Relaxed structures from a DFT study of these cases:
- a Ga dangling bond (backed by three As) with added H near the interface of Al2O3 on In0.5Ga0.5As(110)
- a Ga dangling bond (backed by three As) near the interface of Al2O3 on In0.5Ga0.5As(110)

They can include metastable forms and reference structures, such as a clean host or a free molecule. Learned potentials proposed many of the starting structures, and made any amorphous part.

A periodic cell (Al60As54Ga30H4In24O90), relaxed in r2SCAN:
262
Lattice="11.849 0 0 0 12.4576 0 0.4713 -0.3127 30.4117" pbc="T T T"
As 7.359 8.227 0.134
As 1.457 3.951 0.21
As 1.535 8.173 0.185
As 1.564 12.301 0.33
As 7.846 4.121 0.429
Ga 9.073 1.861 0.624
Ga 2.772 6.031 0.57
Ga 8.911 6.441 0.639
Ga 8.928 10.013 0.674
Ga 2.721 10.205 0.836
As 7.712 12.248 0.783
Ga 2.672 1.951 0.88
H 8.507 12.253 2.073
As 4.419 6.09 2.448
In 6.055 8.16 2.413
In 0.121 4.037 2.461
In 6.11 4.081 2.454
In 0.232 8.171 2.479
In 0.133 12.275 2.53
As 4.42 2.052 2.588
As 10.403 6.154 2.571
As 4.394 10.186 2.607
As 10.395 10.179 2.63
As 10.429 1.933 2.653
In 5.821 12.339 2.675
As 7.623 4.044 4.604
As 1.682 4.057 4.59
Ga 3.109 6.096 4.589
Ga 8.996 6.127 4.633
As 1.731 8.163 4.621
As 7.585 8.169 4.569
Ga 8.951 10.244 4.647
As 1.713 12.337 4.633
Ga 8.953 1.947 4.661
Ga 3.051 1.991 4.686
Ga 3.058 10.251 4.697
As 7.561 12.331 4.664
As 4.424 1.976 6.746
As 10.34 1.963 6.713
In 6.043 4.042 6.712
In 11.942 4.043 6.686
As 4.433 6.104 6.677
As 10.341 6.114 6.708
In 6.031 8.178 6.69
In 11.94 8.186 6.676
As 4.445 10.265 6.725
As 10.343 10.271 6.686
In 11.946 12.351 6.702
In 6.022 12.356 6.785
Ga 3.047 6.125 8.744
Ga 3.044 1.985 8.819
Ga 9.002 1.977 8.814
As 7.632 4.045 8.8
As 1.675 4.053 8.778
Ga 8.997 6.123 8.803
As 1.684 8.203 8.754
As 7.638 8.198 8.764
Ga 3.054 10.277 8.768
Ga 8.996 10.282 8.769
As 1.69 12.356 8.782
As 7.636 12.362 8.835
As 4.439 6.124 10.786
In 6.036 8.193 10.846
As 4.461 10.282 10.786
As 10.345 10.29 10.829
In 6.02 -0.073 10.912
In 11.956 -0.089 10.878
As 4.415 1.986 10.891
As 10.349 1.986 10.896
In 6.032 4.049 10.889
In 11.962 4.049 10.897
As 10.36 6.127 10.88
In 11.956 8.214 10.859
Ga 8.9 10.322 12.843
As 1.748 -0.118 12.927
As 1.754 4.062 12.948
Ga 3.104 6.14 12.861
As 1.748 8.223 12.897
As 7.599 8.2 12.945
Ga 3.147 10.29 12.861
As 7.573 -0.046 13.011
Ga 3.101 1.975 13.013
Ga 8.966 1.999 12.98
As 7.589 4.076 13.003
Ga 8.976 6.137 12.953
As 10.258 10.271 14.844
In 11.847 -0.131 14.874
In 11.922 8.292 14.923
As 4.555 10.367 14.877
As 10.443 2.026 14.984
In 12.03 4.079 15.038
As 4.377 6.146 14.971
As 10.41 6.143 14.982
In 5.998 8.199 15.048
As 4.449 1.981 15.145
In 6.004 4.068 15.133
In 6.22 -0.028 15.312
Ga 2.612 6.449 16.688
Ga 2.981 10.286 16.731
As 1.609 -0.086 16.924
Ga 8.922 10.267 16.92
Ga 2.799 2.038 17.011
As 7.923 3.826 16.988
Ga 9.011 6.02 17.013
As 1.345 8.46 17.13
As 7.574 8.068 17.169
Ga 9.615 1.763 17.337
As 1.499 4.26 17.302
As 7.812 -0.024 17.431
H 3.933 10.361 17.987
H 7.143 3.987 18.275
O 3.581 6.652 18.329
O 10.337 10.008 18.28
O 10.832 2.839 18.463
O 9.973 5.55 18.846
O 3.41 1.46 18.888
O 10.482 0.51 19.028
O 4.993 4.084 19.136
Al 11.357 4.467 19.096
Al 10.991 11.362 19.199
Al 2.12 0.15 19.289
Al 3.806 5.303 19.413
Al 3.875 7.865 19.575
Al 7.049 8.457 19.619
O 5.176 9.047 19.57
Al 9.752 9.12 19.722
O 8.059 9.888 19.685
O 0.801 11.194 19.723
O 8.777 7.676 19.858
Al 11.191 1.841 19.972
Al 4.038 2.696 19.979
O 6.279 11.586 20.068
O 2.766 4.083 20.19
Al 9.005 6.043 20.246
O 3.213 11.294 20.242
O 1.128 1.365 20.29
O 2.301 8.38 20.336
Al 4.873 10.628 20.336
O 5.953 2.309 20.391
Al 6.249 4.029 20.404
O 0.692 5.713 20.364
O 7.362 5.394 20.531
O 4.545 6.521 20.517
Al 1.896 10.121 20.533
O 10.97 3.622 20.747
O 11.294 8.563 20.664
Al 6.33 0.693 20.768
O 10.082 10.767 20.76
Al 8.104 11.209 20.773
Al 0.79 7.401 20.89
O 8.065 0.539 21.11
O 6.713 7.959 21.381
Al 1.649 4.623 21.452
Al 5.951 6.331 21.618
O 10.698 1.202 21.698
O 3.574 2.177 21.676
Al 1.889 1.808 21.808
O 5.448 4.512 21.918
O 9.832 5.953 21.864
Al 11.192 9.98 21.974
O 5.26 0.439 22.089
O 1.198 10.001 22.149
O 4.995 10.203 22.097
Al 9.035 1.414 22.235
Al 10.217 4.224 22.24
O 7.763 10.498 22.401
O 1.158 3.221 22.53
O 8.763 3.152 22.605
O 2.624 5.476 22.614
Al 6.458 9.252 22.557
O 0.568 7.085 22.691
O 1.463 0.568 23.027
Al 4.838 2.012 23.014
Al 10.638 7.18 22.995
Al 11.513 0.45 23.076
O 5.246 6.616 23.186
O 10.438 8.912 23.185
Al 4.768 11.619 23.236
O 11.055 11.275 23.301
Al 4.287 5.085 23.363
O 8.947 0.452 23.721
O 11.141 4.418 23.717
Al 1.986 9.684 23.706
O 2.892 8.206 23.806
O 6.465 1.992 23.901
Al 2.013 6.608 23.907
Al 7.951 11.399 23.956
Al 7.617 3.32 24.109
O 4.298 3.455 24.058
O 3.256 10.88 24.128
O 4.119 0.754 24.17
O 6.179 8.757 24.188
O 6.255 11.705 24.209
Al 0.477 3.048 24.297
O 11.21 1.591 24.381
Al 4.476 7.568 24.459
Al 2.394 0.713 24.553
O 10.109 6.738 24.613
Al 10.732 10.071 24.604
O 6.977 4.78 24.661
O 3.538 6.023 24.819
O 0.715 9.732 24.909
O 8.883 10.309 24.968
O 2.11 2.376 25.054
Al 9.523 1.292 25.227
Al 5.982 0.699 25.277
O 8.85 2.934 25.343
Al 11.235 5.384 25.252
O 0.895 6.436 25.369
Al 3.76 2.996 25.663
O 12.077 3.881 25.86
Al 6.552 8.544 25.888
Al 3.347 11.039 25.931
O 7.708 0.499 25.969
O 2.114 -0.145 26.051
O 7.521 7.043 26.097
O 4.825 8.22 26.125
Al 9.271 7.054 26.153
Al 6.861 5.343 26.28
O 4.924 11.533 26.348
O 5.014 1.869 26.356
O 10.788 10.328 26.393
O 10.214 5.681 26.762
O 2.54 9.736 26.813
Al 0.677 9.953 26.758
Al 8.986 10.115 26.79
O 10.102 1.418 26.88
O 7.136 9.851 26.934
O 3.036 3.989 27.004
Al 9.009 3.074 27.138
O 5.393 5.449 27.085
Al 1.256 6.816 27.089
Al 1.308 3.657 27.232
O 9.466 8.386 27.289
O 7.762 4.336 27.474
Al 3.761 8.6 27.499
O 2.942 6.99 27.57
O 12.195 8.271 27.562
Al 7.923 0.361 27.723
Al 3.864 5.436 27.719
Al 5.759 10.772 27.71
Al 1.79 0.348 27.806
O 0.937 1.976 27.814
O 0.787 5.284 27.946
O 0.53 11.482 27.945
O 9.081 11.485 27.983
Al 4.962 1.269 28.098
Al 11.087 1.862 28.248
O 6.285 -0.077 28.325
O 3.387 0.642 28.35
O 8.07 2.011 28.269
O 10.428 3.524 28.304
Al 10.895 5.227 28.334
O 4.742 9.608 28.502
Al 10.709 8.252 28.594
Al 6.998 3.345 28.837
Al 10.746 11.482 28.755
O 5.44 2.671 28.994
H 4.057 5.484 29.413
O 10.54 6.61 29.355
O 10.706 0.706 29.507
O 10.607 9.812 29.473
